Relaxed structures: Fm-3m TiN(100) on P63/mmc Al5C3N(0001)

8 cells of TiN(100) on 7 of Al5C3N(0001), with [01-1] along [1-100]; the film is strained by −2.9% and −3.9% in the plane and +1.3% along its normal. The learned potential PET-MAD placed the film on the substrate, for up to three pairs of terminations. DFT then relaxed up to 6 Å on each side of the interface, with the rest of the substrate held and the rest of the film rigid, and the same atoms of each slab alone.

The interface (70 Al, 42 C, 62 N and 48 Ti atoms), relaxed in r2SCAN+rVV10:
222
Lattice="0 5.7543 0 -11.6279 -2.8772 0 0 0 46.08" pbc="T T F"
N -9.965 -0.003 7.113
N -6.642 -0.003 7.113
N -3.32 -0.003 7.113
N -11.626 2.874 7.113
N -8.303 2.874 7.113
N -4.981 2.874 7.113
N -1.659 2.874 7.113
Al -9.965 -1.921 7.252
Al -11.627 0.956 7.252
Al -8.304 0.956 7.252
Al -4.982 0.956 7.252
Al -1.66 0.956 7.252
Al -6.643 3.833 7.252
Al -3.321 3.833 7.252
Al -9.965 -0.004 9.143
Al -6.643 -0.004 9.143
Al -3.321 -0.004 9.143
Al -11.627 2.873 9.143
Al -8.304 2.873 9.143
Al -4.982 2.873 9.143
Al -1.66 2.873 9.143
C -9.965 -1.922 9.464
C -11.626 0.955 9.464
C -8.303 0.955 9.464
C -4.981 0.955 9.464
C -1.659 0.955 9.464
C -6.642 3.832 9.464
C -3.32 3.832 9.464
Al -9.966 -1.918 11.375
Al -8.305 0.959 11.375
Al -4.983 0.959 11.375
Al -1.661 0.959 11.375
Al -6.644 3.836 11.375
Al -3.322 3.836 11.375
Al 0 3.836 11.375
C -9.967 0 12.365
C -6.644 0 12.365
C -3.322 0 12.365
C 0 0 12.365
C -8.306 2.877 12.365
C -4.983 2.877 12.365
C -1.661 2.877 12.365
Al -8.306 -0.959 13.357
Al -4.983 -0.959 13.357
Al -9.967 1.918 13.357
Al -6.644 1.918 13.357
Al -3.322 1.918 13.357
Al 0 1.918 13.357
Al -1.661 4.795 13.357
C -8.306 -0.959 15.273
C -4.983 -0.959 15.273
C -9.967 1.918 15.273
C -6.644 1.918 15.273
C -3.322 1.918 15.273
C 0 1.918 15.273
C -1.661 4.795 15.273
Al -9.967 0 15.564
Al -6.644 0 15.564
Al -3.322 0 15.564
Al 0 0 15.564
Al -8.306 2.877 15.564
Al -4.983 2.877 15.564
Al -1.661 2.877 15.564
Al -8.306 -0.959 17.555
Al -4.983 -0.959 17.555
N -9.967 0 17.555
N -6.644 0 17.555
N -3.322 0 17.555
N 0 0 17.555
Al -9.967 1.918 17.555
Al -6.644 1.918 17.555
Al -3.322 1.918 17.555
Al 0 1.918 17.555
N -8.306 2.877 17.555
N -4.983 2.877 17.555
N -1.661 2.877 17.555
Al -1.661 4.795 17.555
Al -9.967 0 19.545
Al -6.644 0 19.545
Al -3.322 0 19.545
Al 0 0 19.545
Al -8.306 2.877 19.545
Al -4.983 2.877 19.545
Al -1.661 2.877 19.545
C -8.306 -0.959 19.837
C -4.983 -0.959 19.837
C -9.967 1.918 19.837
C -6.644 1.918 19.837
C -3.322 1.918 19.837
C 0 1.918 19.837
C -1.661 4.795 19.837
Al -8.291 -0.957 21.751
Al -4.957 -0.957 21.752
Al -9.966 1.902 21.755
Al -6.659 1.911 21.754
Al -3.348 1.92 21.752
Al -0.02 1.92 21.752
Al -1.645 4.791 21.754
C -9.966 0.002 22.731
C -6.657 0.001 22.736
C -3.343 -0.002 22.743
C -4.962 2.875 22.744
C -1.647 2.878 22.737
C -8.296 2.87 22.757
C -0.014 5.747 22.756
Al -9.974 -1.9 23.696
Al -1.734 0.972 23.733
Al -6.579 3.851 23.724
Al -11.603 0.925 23.771
Al -8.323 0.922 23.772
Al -5.043 0.95 23.761
Al -3.256 3.833 23.758
C -9.976 -1.946 25.604
C -1.759 0.925 25.649
C -6.558 3.803 25.639
C -11.576 0.94 25.708
C -8.343 0.941 25.71
C -5.088 0.931 25.686
C -3.213 3.806 25.681
Al -8.266 2.858 25.797
Al -0.057 5.732 25.813
Al -4.866 2.824 25.939
Al -3.446 -0.059 25.973
Al -1.565 2.804 26.046
Al -9.958 -0.077 26.064
Al -6.728 -0.074 26.053
N -7.005 -0.251 28.127
N -9.931 -0.249 28.123
N -1.23 2.625 28.131
N -4.085 -0.257 28.163
Ti -11.407 1.199 28.213
Ti -8.46 1.2 28.205
N -4.145 2.618 28.183
N -1.197 -0.27 28.256
Ti -5.523 1.179 28.276
Ti -2.605 1.168 28.343
N -9.929 2.602 28.279
N -7.031 2.605 28.265
Ti -2.713 4.053 28.29
Ti -11.354 -1.711 28.379
Ti -8.495 -1.711 28.383
Ti -5.623 4.046 28.352
N -11.384 1.171 30.349
N -8.476 1.171 30.348
N -11.383 -1.704 30.38
N -8.477 -1.704 30.38
Ti -9.931 -0.251 30.375
Ti -7.02 -0.254 30.366
Ti -4.107 -0.263 30.357
Ti -1.199 -0.276 30.37
N -5.567 1.174 30.359
N -2.66 1.174 30.373
Ti -9.928 2.594 30.375
Ti -7.03 2.599 30.374
Ti -4.125 2.613 30.363
Ti -1.214 2.622 30.365
N -5.571 4.05 30.375
N -2.665 4.051 30.362
Ti -11.382 -1.702 32.466
Ti -8.477 -1.702 32.466
N -9.93 -0.268 32.518
N -7.023 -0.268 32.518
N -4.116 -0.269 32.52
N -1.21 -0.27 32.529
Ti -11.385 1.164 32.483
Ti -8.476 1.163 32.485
Ti -5.566 1.168 32.472
Ti -2.659 1.173 32.465
N -9.93 2.607 32.532
N -7.022 2.607 32.529
N -4.115 2.608 32.521
N -1.209 2.609 32.518
Ti -2.665 4.045 32.471
Ti -5.571 4.05 32.465
N -11.383 -1.708 34.632
N -8.476 -1.708 34.632
N -11.383 1.169 34.632
N -8.476 1.169 34.632
N -5.569 1.169 34.632
N -2.662 1.169 34.632
N -5.569 4.046 34.632
N -2.662 4.046 34.632
Ti -9.93 -0.268 34.662
Ti -7.023 -0.268 34.662
Ti -4.117 -0.268 34.662
Ti -1.21 -0.268 34.662
Ti -9.93 2.609 34.662
Ti -7.023 2.609 34.662
Ti -4.117 2.609 34.662
Ti -1.21 2.609 34.662
Ti -11.387 -1.708 36.762
Ti -8.48 -1.708 36.762
N -9.931 -0.27 36.784
N -7.024 -0.27 36.784
N -4.117 -0.27 36.784
N -1.21 -0.27 36.784
Ti -11.387 1.169 36.762
Ti -8.48 1.169 36.762
Ti -5.573 1.169 36.762
Ti -2.666 1.169 36.762
N -9.931 2.607 36.784
N -7.024 2.607 36.784
N -4.117 2.607 36.784
N -1.21 2.607 36.784
Ti -5.573 4.046 36.762
Ti -2.666 4.046 36.762
Ti -9.931 -0.27 38.798
Ti -7.024 -0.27 38.798
Ti -4.117 -0.27 38.798
Ti -1.21 -0.27 38.798
Ti -9.931 2.607 38.798
Ti -7.024 2.607 38.798
Ti -4.117 2.607 38.798
Ti -1.21 2.607 38.798
N -11.384 -1.707 39.019
N -8.477 -1.707 39.019
N -11.384 1.17 39.019
N -8.477 1.17 39.019
N -5.57 1.17 39.019
N -2.663 1.17 39.019
N -5.57 4.047 39.019
N -2.663 4.048 39.019

The strained slab of Fm-3m TiN(100) alone (48 N and 48 Ti atoms), relaxed in r2SCAN+rVV10:
96
Lattice="0 5.7543 0 -11.6279 -2.8772 0 0 0 24" pbc="T T F"
N -9.929 -0.278 6.583
N -7.022 -0.278 6.583
N -4.115 -0.278 6.583
N -1.208 -0.278 6.583
N -9.929 2.6 6.583
N -7.022 2.6 6.583
N -4.115 2.6 6.583
N -1.208 2.6 6.583
Ti -11.383 -1.716 6.787
Ti -8.476 -1.716 6.787
Ti -11.383 1.161 6.787
Ti -8.476 1.161 6.787
Ti -5.569 1.161 6.787
Ti -2.662 1.161 6.787
Ti -5.569 4.038 6.787
Ti -2.662 4.038 6.787
N -11.383 -1.716 8.777
N -8.476 -1.716 8.777
Ti -9.929 -0.278 8.828
Ti -7.022 -0.278 8.828
Ti -4.115 -0.278 8.828
Ti -1.208 -0.278 8.828
N -11.383 1.161 8.777
N -8.476 1.161 8.777
N -5.569 1.161 8.777
N -2.662 1.161 8.777
Ti -9.929 2.6 8.828
Ti -7.022 2.6 8.828
Ti -4.115 2.6 8.828
Ti -1.208 2.6 8.828
N -5.569 4.038 8.777
N -2.662 4.038 8.777
Ti -11.383 -1.716 10.88
Ti -8.476 -1.716 10.88
Ti -11.383 1.161 10.88
Ti -8.476 1.161 10.88
Ti -5.569 1.161 10.88
Ti -2.662 1.161 10.88
Ti -5.569 4.038 10.88
Ti -2.662 4.038 10.88
N -9.929 -0.278 10.96
N -7.022 -0.278 10.96
N -4.115 -0.278 10.96
N -1.208 -0.278 10.96
N -9.929 2.599 10.96
N -7.022 2.599 10.96
N -4.115 2.599 10.96
N -1.208 2.599 10.96
N -11.382 -1.717 13.056
N -8.475 -1.717 13.056
Ti -9.929 -0.277 13.087
Ti -7.022 -0.277 13.087
Ti -4.115 -0.277 13.087
Ti -1.208 -0.277 13.087
N -11.382 1.16 13.056
N -8.475 1.16 13.056
N -5.568 1.16 13.056
N -2.661 1.16 13.056
Ti -9.929 2.6 13.087
Ti -7.022 2.6 13.087
Ti -4.115 2.6 13.087
Ti -1.208 2.6 13.087
N -5.568 4.037 13.056
N -2.661 4.037 13.056
Ti -11.385 -1.718 15.187
Ti -8.478 -1.718 15.187
N -9.93 -0.279 15.209
N -7.023 -0.279 15.209
N -4.116 -0.279 15.209
N -1.209 -0.279 15.209
Ti -11.385 1.16 15.187
Ti -8.478 1.16 15.187
Ti -5.572 1.16 15.187
Ti -2.664 1.16 15.187
N -9.93 2.598 15.209
N -7.023 2.598 15.209
N -4.116 2.598 15.209
N -1.209 2.598 15.209
Ti -5.572 4.037 15.187
Ti -2.664 4.037 15.187
Ti -9.93 -0.279 17.223
Ti -7.023 -0.279 17.223
Ti -4.116 -0.279 17.223
Ti -1.209 -0.279 17.223
Ti -9.93 2.598 17.223
Ti -7.023 2.598 17.223
Ti -4.116 2.598 17.223
Ti -1.209 2.598 17.223
N -11.383 -1.716 17.444
N -8.476 -1.716 17.444
N -11.383 1.161 17.444
N -8.476 1.161 17.444
N -5.569 1.161 17.444
N -2.662 1.161 17.444
N -5.569 4.038 17.444
N -2.662 4.038 17.444

The interface (70 Al, 42 C, 62 N and 48 Ti atoms), relaxed in r2SCAN+rVV10:
222
Lattice="0 5.7543 0 -11.6279 -2.8772 0 0 0 46.08" pbc="T T F"
Al -9.967 -0.001 7.038
Al -6.645 -0.001 7.038
Al -3.323 -0.001 7.038
Al -8.306 2.876 7.038
Al -4.984 2.876 7.038
Al -1.662 2.876 7.038
Al -0.001 5.753 7.038
C -8.306 -0.96 7.281
C -4.984 -0.96 7.281
C -9.967 1.917 7.281
C -6.645 1.917 7.281
C -3.323 1.917 7.281
C -0.001 1.917 7.281
C -1.662 4.794 7.281
Al -11.624 -0.961 9.223
Al -8.302 -0.961 9.223
Al -4.98 -0.961 9.223
Al -9.963 1.916 9.223
Al -6.641 1.916 9.223
Al -3.319 1.916 9.223
Al -1.658 4.793 9.223
C -9.966 -0.002 10.229
C -6.644 -0.002 10.229
C -3.321 -0.002 10.229
C -8.305 2.875 10.229
C -4.983 2.875 10.229
C -1.66 2.875 10.229
C 0.001 5.753 10.229
Al -9.966 -1.92 11.214
Al -8.305 0.958 11.214
Al -4.983 0.958 11.214
Al -1.661 0.958 11.214
Al -6.644 3.835 11.214
Al -3.322 3.835 11.214
Al 0 3.835 11.214
C -9.967 -1.918 13.128
C -8.306 0.959 13.128
C -4.983 0.959 13.128
C -1.661 0.959 13.128
C -6.644 3.836 13.128
C -3.322 3.836 13.128
C 0 3.836 13.128
Al -9.967 0 13.42
Al -6.644 0 13.42
Al -3.322 0 13.42
Al 0 0 13.42
Al -8.306 2.877 13.42
Al -4.983 2.877 13.42
Al -1.661 2.877 13.42
Al -9.967 -1.918 15.41
N -9.967 0 15.41
N -6.644 0 15.41
N -3.322 0 15.41
N 0 0 15.41
Al -8.306 0.959 15.41
Al -4.983 0.959 15.41
Al -1.661 0.959 15.41
N -8.306 2.877 15.41
N -4.983 2.877 15.41
N -1.661 2.877 15.41
Al -6.644 3.836 15.41
Al -3.322 3.836 15.41
Al 0 3.836 15.41
Al -9.967 0 17.401
Al -6.644 0 17.401
Al -3.322 0 17.401
Al 0 0 17.401
Al -8.306 2.877 17.401
Al -4.983 2.877 17.401
Al -1.661 2.877 17.401
C -9.967 -1.918 17.692
C -8.306 0.959 17.692
C -4.983 0.959 17.692
C -1.661 0.959 17.692
C -6.644 3.836 17.692
C -3.322 3.836 17.692
C 0 3.836 17.692
Al -9.967 -1.918 19.608
Al -8.306 0.959 19.608
Al -4.983 0.959 19.608
Al -1.661 0.959 19.608
Al -6.644 3.836 19.608
Al -3.322 3.836 19.608
Al 0 3.836 19.608
C -9.967 0 20.599
C -6.644 0 20.599
C -3.322 0 20.599
C 0 0 20.599
C -8.306 2.877 20.599
C -4.983 2.877 20.599
C -1.661 2.877 20.599
Al -8.313 -0.965 21.611
Al -4.975 -0.965 21.61
Al -9.947 1.92 21.578
Al -6.645 1.925 21.57
Al -3.343 1.92 21.579
Al -0.02 1.915 21.611
Al -1.641 4.792 21.611
C -8.325 -0.965 23.54
C -4.963 -0.965 23.54
C -9.928 1.919 23.475
C -6.646 1.925 23.458
C -3.362 1.918 23.478
C -0.045 1.912 23.543
C -1.616 4.79 23.543
Al -10.009 0.034 23.823
Al -6.644 0.045 23.809
Al -3.279 0.033 23.824
Al -8.28 2.835 23.844
Al -5.013 2.836 23.844
Al -11.549 2.857 23.837
Al -1.74 2.858 23.837
Al -8.326 -0.972 25.611
Al -4.962 -0.973 25.611
Al -0.061 1.897 25.684
Al -1.599 4.773 25.688
N -10.026 -0.015 25.823
N -6.643 -0.007 25.796
N -3.262 -0.015 25.826
N -11.544 2.876 25.888
N -8.265 2.897 25.911
N -5.028 2.897 25.91
N -1.745 2.875 25.886
Al -9.894 1.876 25.996
Al -6.647 1.878 26.041
Al -3.398 1.877 25.988
N -9.589 1.654 28.112
N -6.653 1.66 28.105
N -3.717 1.654 28.114
Ti -11.076 -2.67 28.339
N -9.555 -1.245 28.303
N -6.653 -1.245 28.311
N -0.822 1.638 28.261
Ti -8.132 3.11 28.3
Ti -5.174 3.108 28.302
Ti -2.231 3.083 28.343
N -3.753 4.509 28.302
N -0.857 4.516 28.259
Ti -10.97 0.185 28.394
Ti -8.087 0.193 28.422
Ti -5.219 0.193 28.421
Ti -2.338 0.185 28.391
N -11.018 -2.679 30.401
Ti -6.653 -1.255 30.42
Ti -9.554 -1.25 30.423
N -11.011 0.2 30.413
N -8.107 0.201 30.415
N -5.2 0.2 30.415
N -2.295 0.199 30.413
Ti -9.568 1.648 30.405
Ti -3.74 1.648 30.403
Ti -0.83 1.638 30.423
Ti -6.654 1.651 30.41
N -8.109 3.074 30.387
N -5.198 3.074 30.388
N -2.289 3.075 30.402
Ti -3.752 4.504 30.425
Ti -0.848 4.515 30.424
Ti -11.016 -2.683 32.506
Ti -11.012 0.198 32.5
Ti -8.106 0.2 32.493
Ti -5.201 0.2 32.494
Ti -2.295 0.198 32.502
Ti -8.108 3.069 32.502
Ti -5.199 3.069 32.502
Ti -2.291 3.072 32.504
N -9.56 -1.243 32.578
N -6.653 -1.242 32.578
N -9.559 1.635 32.559
N -6.654 1.635 32.558
N -3.748 1.635 32.559
N -0.84 1.633 32.575
N -3.746 4.512 32.577
N -0.839 4.511 32.574
N -11.013 -2.682 34.672
Ti -9.561 -1.242 34.703
Ti -6.654 -1.242 34.703
N -11.013 0.195 34.672
N -8.106 0.195 34.672
N -5.199 0.195 34.672
N -2.292 0.195 34.672
Ti -9.561 1.635 34.703
Ti -6.654 1.635 34.703
Ti -3.747 1.635 34.703
Ti -0.84 1.635 34.703
N -8.106 3.072 34.672
N -5.199 3.072 34.672
N -2.292 3.072 34.672
Ti -3.747 4.512 34.703
Ti -0.84 4.512 34.703
Ti -11.017 -2.683 36.803
N -9.562 -1.244 36.825
N -6.655 -1.244 36.825
Ti -11.017 0.195 36.803
Ti -8.11 0.194 36.803
Ti -5.203 0.195 36.803
Ti -2.296 0.195 36.803
N -9.562 1.633 36.825
N -6.655 1.633 36.825
N -3.748 1.633 36.825
N -0.841 1.633 36.825
Ti -8.11 3.072 36.803
Ti -5.203 3.072 36.803
Ti -2.296 3.072 36.803
N -3.748 4.51 36.825
N -0.841 4.51 36.825
Ti -9.561 -1.244 38.838
Ti -6.654 -1.244 38.838
Ti -9.561 1.633 38.838
Ti -6.654 1.633 38.838
Ti -3.747 1.633 38.838
Ti -0.84 1.633 38.838
Ti -3.747 4.51 38.838
Ti -0.84 4.51 38.838
N -11.014 -2.681 39.059
N -11.014 0.196 39.059
N -8.107 0.196 39.059
N -5.2 0.196 39.059
N -2.293 0.196 39.059
N -8.107 3.073 39.059
N -5.2 3.073 39.059
N -2.293 3.073 39.059
